Relaxed crystal structures

Be3Si2O7 (R32), relaxed in r2SCAN:
{"group": "R32", "cell": {"a": 8.141, "c": 6.794}, "sites": [["Be", "9e", 0.2989, 0, 0.5], ["Si", "6c", 0, 0, 0.2361], ["O", "3a", 0, 0, 0], ["O", "18f", 0.2054, 0.0345, 0.305]]}

Li2Si3O7 (Cmc21), relaxed in r2SCAN:
{"group": "Cmc2_1", "cell": {"a": 20.037, "b": 5.841, "c": 4.797}, "sites": [["Li", "8b", 0.2125, 0.1504, 0.03], ["Si", "4a", 0, 0.1455, 0.5575], ["Si", "8b", 0.1431, 0.3507, 0.5304], ["O", "4a", 0, 0.0949, 0.8884], ["O", "8b", 0.0661, 0.2839, 0.4724], ["O", "8b", 0.1531, 0.4027, 0.8657], ["O", "8b", 0.1987, 0.174, 0.4346]]}

Be3Si2O7 (P21), relaxed in r2SCAN:
{"group": "P2_1", "cell": {"a": 5.68, "b": 4.548, "c": 16.826, "beta": 93.83}, "sites": [["Be", "2a", 0.0098, 0.125, 0.0461], ["Be", "2a", 0.5085, 0.125, 0.0461], ["Be", "2a", 0.0466, 0.4641, 0.2374], ["Be", "2a", 0.5484, 0.4624, 0.2368], ["Be", "2a", 0.0637, 0.964, 0.3298], ["Be", "2a", 0.5642, 0.9625, 0.33], ["Si", "2a", 0.2683, 0.6191, 0.0927], ["Si", "2a", 0.7873, 0.9691, 0.1907], ["Si", "2a", 0.3283, 0.467, 0.375], ["Si", "2a", 0.8564, 0.1254, 0.4751], ["O", "2a", 0.0357, 0.4834, 0.0436], ["O", "2a", 0.4815, 0.4835, 0.0436], ["O", "2a", 0.2658, -0.0235, 0.0802], ["O", "2a", 0.7693, 0.0536, 0.097], ["O", "2a", 0.2871, 0.5343, 0.1863], ["O", "2a", 0.7911, 0.6117, 0.203], ["O", "2a", 0.0189, 0.1056, 0.2403], ["O", "2a", 0.5737, 0.1039, 0.2396], ["O", "2a", 0.0943, 0.6066, 0.3271], ["O", "2a", 0.5402, 0.6035, 0.3264], ["O", "2a", 0.3207, 0.1104, 0.3632], ["O", "2a", 0.8171, 0.0394, 0.3816], ["O", "2a", 0.3558, 0.5441, 0.4689], ["O", "2a", 0.905, 0.4731, 0.4856]]}

Be3Ge2O7 (P21), relaxed in r2SCAN:
{"group": "P2_1", "cell": {"a": 5.708, "b": 4.641, "c": 17.617, "beta": 93.37}, "sites": [["Be", "2a", 0.0091, 0.13, 0.0441], ["Be", "2a", 0.507, 0.13, 0.0441], ["Be", "2a", 0.0428, 0.4693, 0.2377], ["Be", "2a", 0.5458, 0.4683, 0.2368], ["Be", "2a", 0.0584, 0.9695, 0.3266], ["Be", "2a", 0.5586, 0.9678, 0.3264], ["Ge", "2a", 0.2668, 0.623, 0.0934], ["Ge", "2a", 0.7846, 0.9758, 0.1882], ["Ge", "2a", 0.3233, 0.474, 0.3737], ["Ge", "2a", 0.8455, 0.1324, 0.4717], ["O", "2a", 0.0243, 0.4811, 0.0401], ["O", "2a", 0.4901, 0.4811, 0.0401], ["O", "2a", 0.2646, 1.0012, 0.0808], ["O", "2a", 0.7668, 0.0536, 0.0916], ["O", "2a", 0.2851, 0.5443, 0.19], ["O", "2a", 0.7885, 0.5974, 0.2005], ["O", "2a", 0.0256, 0.1183, 0.2424], ["O", "2a", 0.5615, 0.1173, 0.2417], ["O", "2a", 0.0777, 0.6191, 0.3221], ["O", "2a", 0.5442, 0.6174, 0.3203], ["O", "2a", 0.3148, 0.0963, 0.3623], ["O", "2a", 0.8123, 0.0478, 0.3753], ["O", "2a", 0.3816, 0.5505, 0.4695], ["O", "2a", 0.8967, 0.5032, 0.4807]]}

Zn3Si2O7 (P21), relaxed in r2SCAN:
{"group": "P2_1", "cell": {"a": 6.669, "b": 5.055, "c": 17.95, "beta": 93.22}, "sites": [["Zn", "2a", 0.006, 0.1155, 0.0541], ["Zn", "2a", 0.5073, 0.117, 0.054], ["Zn", "2a", 0.0365, 0.4686, 0.2317], ["Zn", "2a", 0.5354, 0.4679, 0.2338], ["Zn", "2a", 0.0518, 0.9675, 0.3386], ["Zn", "2a", 0.5542, 0.9674, 0.3431], ["Si", "2a", 0.2644, 0.6154, 0.0905], ["Si", "2a", 0.7785, 0.9691, 0.1963], ["Si", "2a", 0.3094, 0.4679, 0.3769], ["Si", "2a", 0.8704, 0.0956, 0.482], ["O", "2a", 0.0582, 0.4963, 0.05], ["O", "2a", 0.4582, 0.4983, 0.0497], ["O", "2a", 0.2609, 0.9359, 0.079], ["O", "2a", 0.7644, 0.054, 0.1087], ["O", "2a", 0.279, 0.53, 0.178], ["O", "2a", 0.7815, 0.6486, 0.2079], ["O", "2a", -0.0137, 0.0878, 0.2356], ["O", "2a", 0.5867, 0.0867, 0.2381], ["O", "2a", 0.1061, 0.589, 0.335], ["O", "2a", 0.5045, 0.5866, 0.3382], ["O", "2a", 0.3059, 0.1478, 0.3663], ["O", "2a", 0.8111, 0.041, 0.3949], ["O", "2a", 0.316, 0.5477, 0.4652], ["O", "2a", 0.9452, 0.3985, 0.4932]]}

Zn2GeO4 (Pmn21), relaxed in r2SCAN:
{"group": "Pmn2_1", "cell": {"a": 6.712, "b": 5.344, "c": 5.181}, "sites": [["Zn", "4b", 0.2513, 0.1749, 0.12], ["Ge", "2a", 0, 0.3219, 0.6215], ["O", "4b", 0.211, 0.1716, 0.4948], ["O", "2a", 0, 0.2702, 0.957], ["O", "2a", 0, 0.6421, 0.5494]]}

Zn3Si2O7 (C2221), relaxed in r2SCAN:
{"group": "C222_1", "cell": {"a": 27.073, "b": 4.814, "c": 4.556}, "sites": [["Zn", "4a", 0.1062, 0, 0], ["Zn", "4a", 0.3943, 0, 0], ["Zn", "4a", 0.2468, 0, 0], ["Si", "4a", 0.9664, 0, 0], ["Si", "4a", 0.6781, 0, 0], ["O", "4b", 0, 0.8423, 0.25], ["O", "8c", 0.0687, 0.2066, 0.3099], ["O", "8c", 0.1432, 0.7027, 0.1986], ["O", "8c", 0.2128, 0.3034, 0.2059]]}

Zn3Si2O7 (P21), relaxed in r2SCAN:
{"group": "P2_1", "cell": {"a": 6.628, "b": 5.041, "c": 17.517, "beta": 96.19}, "sites": [["Zn", "2a", 0.2598, 0.1169, 0.0517], ["Zn", "2a", 0.7734, 0.116, 0.0546], ["Zn", "2a", 0.3257, 0.4253, 0.237], ["Zn", "2a", 0.8108, 0.4256, 0.231], ["Zn", "2a", 0.3693, 0.9237, 0.3445], ["Zn", "2a", 0.8526, 0.9252, 0.3368], ["Si", "2a", 0.0322, 0.6166, 0.0984], ["Si", "2a", 0.5538, 0.9254, 0.189], ["Si", "2a", 0.6223, 0.4252, 0.3854], ["Si", "2a", 0.1168, 0.074, 0.4775], ["O", "2a", 0.2205, 0.5023, 0.0545], ["O", "2a", 0.8154, 0.5019, 0.057], ["O", "2a", 0.0296, 0.9381, 0.0923], ["O", "2a", 0.5274, 0.0282, 0.0997], ["O", "2a", 0.0589, 0.5142, 0.1878], ["O", "2a", 0.5543, 0.6038, 0.1948], ["O", "2a", 0.3683, 0.0402, 0.2342], ["O", "2a", 0.7721, 0.0393, 0.2293], ["O", "2a", 0.404, 0.5378, 0.3462], ["O", "2a", 0.8067, 0.542, 0.3395], ["O", "2a", 0.6243, 0.1037, 0.3806], ["O", "2a", 0.1215, 0.0202, 0.3862], ["O", "2a", 0.663, 0.523, 0.4749], ["O", "2a", 0.0499, 0.376, 0.4921]]}
